Relaxed structures from a DFT study of an adlayer of CH3O on Mo(321)

They can include metastable forms and reference structures, such as a clean host or a free molecule. Learned potentials proposed many of the starting structures, and made any amorphous part.

A slab (C18H54Mo66O18), relaxed in rev-vdW-DF2 with the first 30 atoms held:
156
Lattice="9.9571 0 0 -1.9914 11.1768 0 0 0 27.5" pbc="T T F"
Mo 0 0 6
Mo 7.966 1.863 6
Mo 5.974 3.726 6
Mo 3.983 5.588 6
Mo 1.991 7.451 6
Mo 0 9.314 6
Mo 2.987 0.532 6.841
Mo 0.996 2.395 6.841
Mo 8.961 4.258 6.841
Mo 6.97 6.121 6.841
Mo 4.978 7.983 6.841
Mo 2.987 9.846 6.841
Mo 5.974 1.065 7.683
Mo 3.983 2.927 7.683
Mo 1.991 4.79 7.683
Mo 0 6.653 7.683
Mo 7.966 8.516 7.683
Mo 5.974 10.379 7.683
Mo 8.961 1.597 8.525
Mo 6.97 3.46 8.525
Mo 4.978 5.322 8.525
Mo 2.987 7.185 8.525
Mo 0.996 9.048 8.525
Mo -0.996 10.911 8.525
Mo 3.983 0.266 9.366
Mo 1.991 2.129 9.366
Mo 0 3.992 9.366
Mo 7.966 5.854 9.366
Mo 5.974 7.717 9.366
Mo 3.983 9.58 9.366
Mo 6.993 0.786 10.193
Mo 4.991 2.653 10.208
Mo 3.01 4.512 10.193
Mo 1.008 6.378 10.208
Mo -0.973 8.238 10.193
Mo 6.982 10.104 10.208
Mo -0.007 1.314 11.062
Mo 7.979 3.174 11.052
Mo 5.968 5.04 11.062
Mo 3.996 6.9 11.052
Mo 1.985 8.765 11.062
Mo 0.013 10.625 11.053
Mo 2.981 1.857 11.924
Mo 1.016 3.709 11.89
Mo 8.955 5.583 11.924
Mo 6.991 7.434 11.89
Mo 4.972 9.308 11.924
Mo 3.008 11.16 11.89
Mo 5.971 2.328 12.624
Mo 1.988 6.053 12.625
Mo 7.963 9.779 12.624
Mo 7.952 0.516 12.7
Mo 3.97 4.242 12.7
Mo -0.013 7.967 12.7
Mo 1.029 1.134 13.434
Mo 7.003 4.86 13.434
Mo 3.02 8.586 13.434
Mo 9.119 3.059 13.512
Mo 5.136 6.784 13.512
Mo 1.153 10.51 13.512
O 5.299 1.875 14.653
O 1.316 5.601 14.652
O 7.291 9.326 14.652
O 7.403 0.134 14.792
O 3.42 3.859 14.792
O -0.563 7.585 14.792
H 9.906 0.052 15.109
Mo 3.173 1.819 15.102
H 7.181 2.557 15.068
H 5.924 3.778 15.109
Mo -0.81 5.544 15.102
H 3.197 6.282 15.068
H 1.941 7.503 15.109
Mo 5.164 9.27 15.102
H -0.785 10.008 15.067
Mo 1.36 3.5 15.152
Mo 7.334 7.226 15.152
Mo 3.351 10.952 15.153
H 8.712 1.562 15.353
C 6.156 2.744 15.379
H 4.729 5.287 15.352
C 2.173 6.469 15.379
H 0.747 9.012 15.352
C -1.81 10.195 15.379
O 9.276 3.513 15.687
O 5.293 7.24 15.686
O 1.31 10.965 15.686
C 8.084 0.824 15.851
C 4.101 4.549 15.851
C 0.118 8.275 15.851
O 1.269 1.595 16.056
O 7.243 5.321 16.057
O 3.26 9.047 16.055
H 8.704 0.154 16.411
H 4.721 3.88 16.411
H 0.738 7.605 16.411
H 7.347 1.222 16.532
H 6.023 2.578 16.454
H 3.364 4.947 16.532
H 2.04 6.302 16.454
H -0.619 8.673 16.532
H 8.014 10.028 16.454
O 3.72 2.144 17.044
C 8.804 3.119 16.98
H 7.728 3.203 17.001
O -0.263 5.87 17.044
C 4.822 6.844 16.979
H 3.746 6.928 17
O 5.711 9.595 17.043
C 0.838 10.569 16.979
H -0.238 10.653 17
O 5.686 0.374 17.064
O 1.704 4.1 17.064
O 7.678 7.825 17.063
H 9.061 2.092 17.185
H 5.079 5.817 17.184
H 1.095 9.543 17.184
C 1.118 1.457 17.493
C 7.092 5.183 17.494
C 3.108 8.908 17.492
H 3.283 0.052 17.717
H 0.479 0.584 17.689
H 9.258 3.778 17.718
H 6.453 4.311 17.691
H 5.275 7.503 17.717
H 2.47 8.036 17.688
H 0.643 2.319 17.923
H 6.618 6.045 17.925
H 2.634 9.77 17.923
H 2.08 1.347 17.985
H 8.054 5.072 17.986
H 4.071 8.797 17.984
C 4.215 2.82 18.149
C 0.232 6.545 18.149
C 6.205 10.271 18.149
H 7.931 0.162 18.184
H 5.319 2.771 18.213
H 3.95 3.887 18.184
H 1.337 6.496 18.213
H -0.032 7.613 18.184
H 7.309 10.222 18.213
C 5.619 0.39 18.458
C 1.636 4.116 18.458
C 7.611 7.842 18.457
H 4.599 0.551 18.851
H 6.243 1.212 18.861
H 2.01 3.196 18.929
H 0.617 4.277 18.85
H 2.26 4.938 18.86
H 7.985 6.923 18.928
H 6.591 8.002 18.85
H 8.235 8.664 18.859
H 4 10.647 18.929
H 3.84 2.376 19.094
H -0.143 6.102 19.095
H 5.83 9.827 19.094

A slab (C18H54Mo66O18), relaxed in rev-vdW-DF2 with the first 30 atoms held:
156
Lattice="9.9571 0 0 -1.9914 11.1768 0 0 0 27.5" pbc="T T F"
Mo 0 0 6
Mo 7.966 1.863 6
Mo 5.974 3.726 6
Mo 3.983 5.588 6
Mo 1.991 7.451 6
Mo 0 9.314 6
Mo 2.987 0.532 6.841
Mo 0.996 2.395 6.841
Mo 8.961 4.258 6.841
Mo 6.97 6.121 6.841
Mo 4.978 7.983 6.841
Mo 2.987 9.846 6.841
Mo 5.974 1.065 7.683
Mo 3.983 2.927 7.683
Mo 1.991 4.79 7.683
Mo 0 6.653 7.683
Mo 7.966 8.516 7.683
Mo 5.974 10.379 7.683
Mo 8.961 1.597 8.525
Mo 6.97 3.46 8.525
Mo 4.978 5.322 8.525
Mo 2.987 7.185 8.525
Mo 0.996 9.048 8.525
Mo -0.996 10.911 8.525
Mo 3.983 0.266 9.366
Mo 1.991 2.129 9.366
Mo 0 3.992 9.366
Mo 7.966 5.854 9.366
Mo 5.974 7.717 9.366
Mo 3.983 9.58 9.366
Mo 6.986 0.791 10.208
Mo 5.003 2.648 10.191
Mo 3.003 4.516 10.208
Mo 1.02 6.374 10.191
Mo -0.98 8.242 10.208
Mo 6.995 10.099 10.191
Mo 0.012 1.318 11.06
Mo 7.962 3.175 11.057
Mo 5.986 5.044 11.06
Mo 3.979 6.901 11.057
Mo 2.003 8.769 11.06
Mo -0.004 10.627 11.057
Mo 4.98 0 11.916
Mo 3.005 1.838 11.889
Mo 0.998 3.725 11.916
Mo -0.978 5.564 11.889
Mo 6.972 7.451 11.916
Mo 4.996 9.289 11.889
Mo 7.975 0.47 12.622
Mo 3.992 4.196 12.622
Mo 0.009 7.921 12.622
Mo 5.974 2.372 12.708
Mo 1.992 6.098 12.708
Mo 7.966 9.823 12.708
Mo 1.135 1.184 13.491
Mo 9.015 2.994 13.47
Mo 7.109 4.91 13.491
Mo 5.033 6.72 13.47
Mo 3.127 8.636 13.491
Mo 1.05 10.445 13.47
O 3.334 3.698 14.627
O -0.649 7.424 14.627
O 5.326 11.149 14.627
O 5.434 2.007 14.788
O 1.451 5.733 14.788
O 7.425 9.459 14.788
Mo 1.231 3.66 15.04
Mo 7.205 7.386 15.04
Mo 3.223 11.111 15.04
H 9.178 0.668 15.14
Mo 3.37 1.632 15.075
H 5.195 4.394 15.14
Mo -0.613 5.358 15.075
H 1.212 8.119 15.14
Mo 5.361 9.084 15.075
H 7.883 1.824 15.182
H 3.899 5.55 15.182
H -0.084 9.275 15.182
C 8.136 0.8 15.426
C 4.153 4.525 15.426
C 0.17 8.251 15.426
H 6.755 3.408 15.468
H 2.772 7.134 15.468
H -1.211 10.86 15.468
O 9.214 3.373 15.725
O 5.231 7.099 15.725
O 1.248 10.825 15.725
O 1.357 1.643 15.756
O 7.331 5.369 15.756
O 3.349 9.094 15.756
C 6.099 2.65 15.896
C 2.116 6.376 15.896
C 8.09 10.102 15.896
H 6.656 1.914 16.427
H 2.673 5.64 16.427
H -1.309 9.366 16.428
H 7.961 0.542 16.472
H 3.978 4.267 16.471
H -0.005 7.993 16.472
H 5.357 3.028 16.586
H 1.374 6.754 16.586
H 7.348 10.48 16.586
O 5.63 0.271 17.039
O 3.702 2.185 17.018
C 8.917 2.854 17.035
O 1.647 3.997 17.039
O -0.281 5.91 17.018
C 4.934 6.579 17.034
O 7.621 7.723 17.039
O 5.693 9.636 17.018
C 0.951 10.305 17.035
H 9.164 1.809 17.053
H 5.181 5.534 17.052
H 1.198 9.26 17.053
C 1.213 1.344 17.177
C 7.187 5.069 17.177
C 3.204 8.794 17.177
H 0.399 0.633 17.341
H 7.862 2.929 17.258
H 6.373 4.359 17.341
H 3.88 6.654 17.258
H 2.39 8.085 17.341
H -0.103 10.38 17.258
H 2.122 0.919 17.537
H 8.097 4.645 17.537
H 4.114 8.37 17.537
H 1.059 2.272 17.714
H 7.033 5.998 17.714
H 3.051 9.723 17.714
H -0.446 3.378 17.784
H 5.528 7.103 17.784
H 1.545 10.829 17.784
H 7.365 0.644 18.147
C 6.271 0.804 18.149
H 3.382 4.37 18.147
C 2.288 4.53 18.149
H -0.601 8.095 18.147
C 8.262 8.256 18.149
H 6.119 1.893 18.269
H 2.136 5.619 18.269
H 8.11 9.344 18.269
C 3.699 2.036 18.406
C -0.284 5.762 18.406
C 5.69 9.487 18.406
H 3.987 1.028 18.744
H 0.004 4.754 18.744
H 5.978 8.479 18.745
H 2.725 2.256 18.873
H 4.425 2.736 18.866
H 8.699 5.982 18.873
H 0.442 6.461 18.866
H 4.716 9.708 18.873
H 6.416 10.186 18.867
H 5.895 0.345 19.086
H 1.912 4.071 19.086
H 7.886 7.796 19.086

A slab (C18H54Mo66O18), relaxed in rev-vdW-DF2 with the first 30 atoms held:
156
Lattice="9.9571 0 0 -1.9914 11.1768 0 0 0 27.5" pbc="T T F"
Mo 0 0 6
Mo 7.966 1.863 6
Mo 5.974 3.726 6
Mo 3.983 5.588 6
Mo 1.991 7.451 6
Mo 0 9.314 6
Mo 2.987 0.532 6.841
Mo 0.996 2.395 6.841
Mo 8.961 4.258 6.841
Mo 6.97 6.121 6.841
Mo 4.978 7.983 6.841
Mo 2.987 9.846 6.841
Mo 5.974 1.065 7.683
Mo 3.983 2.927 7.683
Mo 1.991 4.79 7.683
Mo 0 6.653 7.683
Mo 7.966 8.516 7.683
Mo 5.974 10.379 7.683
Mo 8.961 1.597 8.525
Mo 6.97 3.46 8.525
Mo 4.978 5.322 8.525
Mo 2.987 7.185 8.525
Mo 0.996 9.048 8.525
Mo -0.996 10.911 8.525
Mo 3.983 0.266 9.366
Mo 1.991 2.129 9.366
Mo 0 3.992 9.366
Mo 7.966 5.854 9.366
Mo 5.974 7.717 9.366
Mo 3.983 9.58 9.366
Mo 6.994 0.783 10.204
Mo 4.993 2.656 10.196
Mo 3.011 4.509 10.204
Mo 1.01 6.381 10.196
Mo -0.972 8.235 10.204
Mo 6.984 10.107 10.196
Mo 0.001 1.318 11.064
Mo 7.969 3.177 11.052
Mo 5.976 5.043 11.064
Mo 3.986 6.903 11.052
Mo 1.993 8.769 11.064
Mo 0.004 10.629 11.052
Mo 2.998 1.85 11.909
Mo 1.006 3.708 11.891
Mo -0.984 5.575 11.909
Mo 6.981 7.434 11.891
Mo 4.99 9.301 11.909
Mo 2.998 11.159 11.891
Mo 5.977 2.358 12.624
Mo 1.994 6.084 12.624
Mo 7.968 9.809 12.624
Mo 7.969 0.49 12.701
Mo 3.986 4.216 12.701
Mo 0.003 7.941 12.701
Mo 1.113 1.19 13.493
Mo 9.032 2.99 13.473
Mo 7.087 4.916 13.493
Mo 5.049 6.715 13.473
Mo 3.104 8.642 13.493
Mo 1.066 10.441 13.473
O 5.391 1.94 14.644
O 1.408 5.665 14.644
O 7.382 9.39 14.644
O 7.335 0.014 14.764
O 3.352 3.74 14.764
O -0.631 7.465 14.765
Mo 3.355 1.648 15.06
Mo 1.202 3.622 15.077
Mo -0.628 5.374 15.06
Mo 7.176 7.347 15.078
Mo 5.347 9.1 15.06
Mo 3.193 11.073 15.078
H 7.279 2.431 15.156
H 3.297 6.156 15.156
H -0.686 9.882 15.156
H 0.161 0.009 15.287
H 6.136 3.735 15.287
H 2.153 7.46 15.287
H 8.741 1.37 15.358
H 4.758 5.095 15.358
H 0.775 8.821 15.358
C 6.275 2.674 15.473
C 2.292 6.399 15.473
C -1.691 10.125 15.473
O 9.181 3.372 15.721
O 5.198 7.098 15.721
O 1.215 10.823 15.721
C 8.083 0.634 15.822
O 1.344 1.643 15.791
C 4.1 4.36 15.822
O 7.319 5.368 15.793
C 0.117 8.085 15.822
O 3.336 9.094 15.792
H 4.685 3.623 16.328
H 0.702 7.348 16.328
H 6.677 11.074 16.328
H 7.386 1.026 16.548
H 6.088 2.39 16.513
H 3.404 4.752 16.548
H 2.105 6.116 16.513
H -0.579 8.478 16.549
H 8.079 9.841 16.513
O 5.665 0.337 17.033
C 8.71 3.035 17.044
O 1.682 4.062 17.033
C 4.728 6.761 17.044
O 7.656 7.788 17.033
C 0.745 10.487 17.044
O 3.649 2.034 17.065
H 7.643 3.167 17.082
O -0.334 5.76 17.065
H 3.66 6.892 17.082
O 5.641 9.485 17.065
H -0.323 10.617 17.082
C 1.036 1.44 17.192
C 7.011 5.166 17.194
C 3.028 8.891 17.194
H 0.326 0.615 17.304
H 8.899 2 17.283
H 6.301 4.341 17.306
H 4.918 5.726 17.283
H 2.318 8.067 17.305
H 0.935 9.452 17.283
H 0.609 2.334 17.587
H 6.583 6.06 17.59
H 2.601 9.786 17.589
H 1.951 1.272 17.748
H 7.926 4.998 17.75
H 3.943 8.723 17.749
H 9.194 3.696 17.765
H 5.211 7.421 17.765
H 1.228 11.147 17.764
H 5.342 2.63 18.146
C 4.236 2.691 18.14
C 0.253 6.416 18.14
H 1.36 6.354 18.147
C 6.227 10.142 18.14
H 7.333 10.081 18.146
H 7.966 0.037 18.195
H 3.983 3.762 18.195
H 0.001 7.488 18.196
C 5.608 0.237 18.426
C 1.625 3.962 18.426
C 7.6 7.688 18.426
H 4.592 0.372 18.841
H 1.993 3.001 18.812
H 0.609 4.097 18.841
H 7.968 6.728 18.813
H 6.584 7.823 18.841
H 3.985 10.453 18.813
H 6.237 1.02 18.893
H 2.254 4.744 18.893
H 8.229 8.472 18.893
H 3.904 2.247 19.1
H -0.079 5.973 19.1
H 5.895 9.698 19.1

A slab (C18H54Mo66O18), relaxed in rev-vdW-DF2 with the first 30 atoms held:
156
Lattice="9.9571 0 0 -1.9914 11.1768 0 0 0 27.5" pbc="T T F"
Mo 0 0 6
Mo 7.966 1.863 6
Mo 5.974 3.726 6
Mo 3.983 5.588 6
Mo 1.991 7.451 6
Mo 0 9.314 6
Mo 2.987 0.532 6.841
Mo 0.996 2.395 6.841
Mo 8.961 4.258 6.841
Mo 6.97 6.121 6.841
Mo 4.978 7.983 6.841
Mo 2.987 9.846 6.841
Mo 5.974 1.065 7.683
Mo 3.983 2.927 7.683
Mo 1.991 4.79 7.683
Mo 0 6.653 7.683
Mo 7.966 8.516 7.683
Mo 5.974 10.379 7.683
Mo 8.961 1.597 8.525
Mo 6.97 3.46 8.525
Mo 4.978 5.322 8.525
Mo 2.987 7.185 8.525
Mo 0.996 9.048 8.525
Mo -0.996 10.911 8.525
Mo 3.983 0.266 9.366
Mo 1.991 2.129 9.366
Mo 0 3.992 9.366
Mo 7.966 5.854 9.366
Mo 5.974 7.717 9.366
Mo 3.983 9.58 9.366
Mo 6.99 0.787 10.192
Mo 4.995 2.653 10.207
Mo 3.007 4.51 10.196
Mo 1.009 6.37 10.204
Mo -0.972 8.24 10.19
Mo 6.976 10.104 10.216
Mo 3.995 6.902 11.048
Mo 1.992 8.754 11.048
Mo -0.01 1.306 11.054
Mo 7.979 3.177 11.059
Mo 5.975 5.045 11.06
Mo 0.006 10.632 11.059
Mo 2.979 1.847 11.901
Mo 1.009 3.702 11.931
Mo -0.981 5.596 11.912
Mo 6.992 7.429 11.887
Mo 4.98 9.319 11.938
Mo 3.006 11.145 11.884
Mo 5.968 2.334 12.608
Mo 1.993 6.048 12.642
Mo 7.962 9.774 12.631
Mo 7.944 0.518 12.733
Mo 3.979 4.246 12.677
Mo -0.015 7.968 12.673
Mo 2.991 8.548 13.424
Mo 1.034 1.164 13.471
Mo 9.063 3.047 13.461
Mo 7.075 4.875 13.486
Mo 5.114 6.806 13.488
Mo 1.159 10.462 13.491
O 5.206 1.76 14.566
O 3.365 3.842 14.738
O 1.416 5.752 14.725
O 7.326 9.268 14.672
O -0.62 7.503 14.759
O 7.449 0.238 14.873
H 9.599 0.059 15.046
Mo 3.11 1.761 15.031
H 5.589 3.673 15.047
H 1.757 7.772 14.994
H -0.881 10.298 15.031
H 6.973 2.644 15.121
H 3.206 6.73 15.085
Mo 7.309 7.13 15.124
Mo 1.315 3.604 15.19
Mo -0.701 5.47 15.197
Mo 5.232 9.278 15.161
Mo 3.435 10.905 15.157
H 0.324 9.177 15.283
C 5.909 2.69 15.362
H 4.845 5.115 15.351
C 2.146 6.798 15.357
C 8.036 10.291 15.36
H 8.815 1.681 15.457
O 1.346 10.93 15.637
O 7.217 5.125 15.698
O 5.281 7.218 15.67
O 1.179 1.58 15.808
C 3.982 4.61 15.789
C -0.127 8.342 15.808
C 8.079 1.012 15.926
H 3.284 5.332 16.15
O -0.553 3.66 16.294
O 3.403 9.113 16.297
H 5.671 2.485 16.405
H 2.018 6.772 16.442
H 0.622 7.85 16.39
H 7.961 10.169 16.437
H 7.36 1.592 16.474
H -0.939 8.596 16.486
H 8.541 0.327 16.615
H 4.218 3.929 16.605
C 6.869 4.52 16.95
C 0.945 10.445 16.927
O 5.631 0.45 17.008
O 3.63 2.109 17
H 7.296 3.526 16.966
C 4.859 6.925 17.014
O 5.932 9.691 17.02
H -0.129 10.328 16.957
O 1.863 4.042 17.053
H 5.794 4.429 17.057
O -0.082 6.085 17.05
H 3.779 6.937 17.054
H 1.384 9.47 17.084
C 0.831 1.349 17.185
O 7.476 7.414 17.209
H -0.221 1.561 17.31
H 5.229 5.96 17.334
H 0.995 0.322 17.486
C -0.625 3.65 17.749
H 5.265 7.697 17.652
H 1.278 11.147 17.683
H 1.414 2.008 17.814
H 7.264 5.101 17.767
C 3.37 9.144 17.752
H 2.369 5.826 17.993
H 8.631 2.86 18.062
H 8.984 4.605 18.127
C 2.365 4.737 18.138
H 2.832 8.246 18.091
H 7.663 9.411 18.137
H 2.85 10.018 18.125
C 6.232 0.817 18.204
H 0.343 3.458 18.194
C 0.191 6.818 18.197
H 1.235 7.192 18.214
H 4.367 9.155 18.184
C 6.652 9.852 18.192
H 7.301 0.586 18.251
H -0.439 7.713 18.308
H 6.138 1.908 18.381
C 3.616 2.081 18.388
H 3.409 4.46 18.37
C 7.357 7.027 18.546
H 6.789 10.923 18.454
H 3.84 1.088 18.822
H 2.662 2.401 18.846
H 4.387 2.764 18.801
H 7.992 6.17 18.829
H 6.329 6.763 18.867
H 5.765 0.318 19.078
H 1.767 4.545 19.054
H 0.078 6.204 19.114
H 6.141 9.391 19.064
H 7.68 7.841 19.221
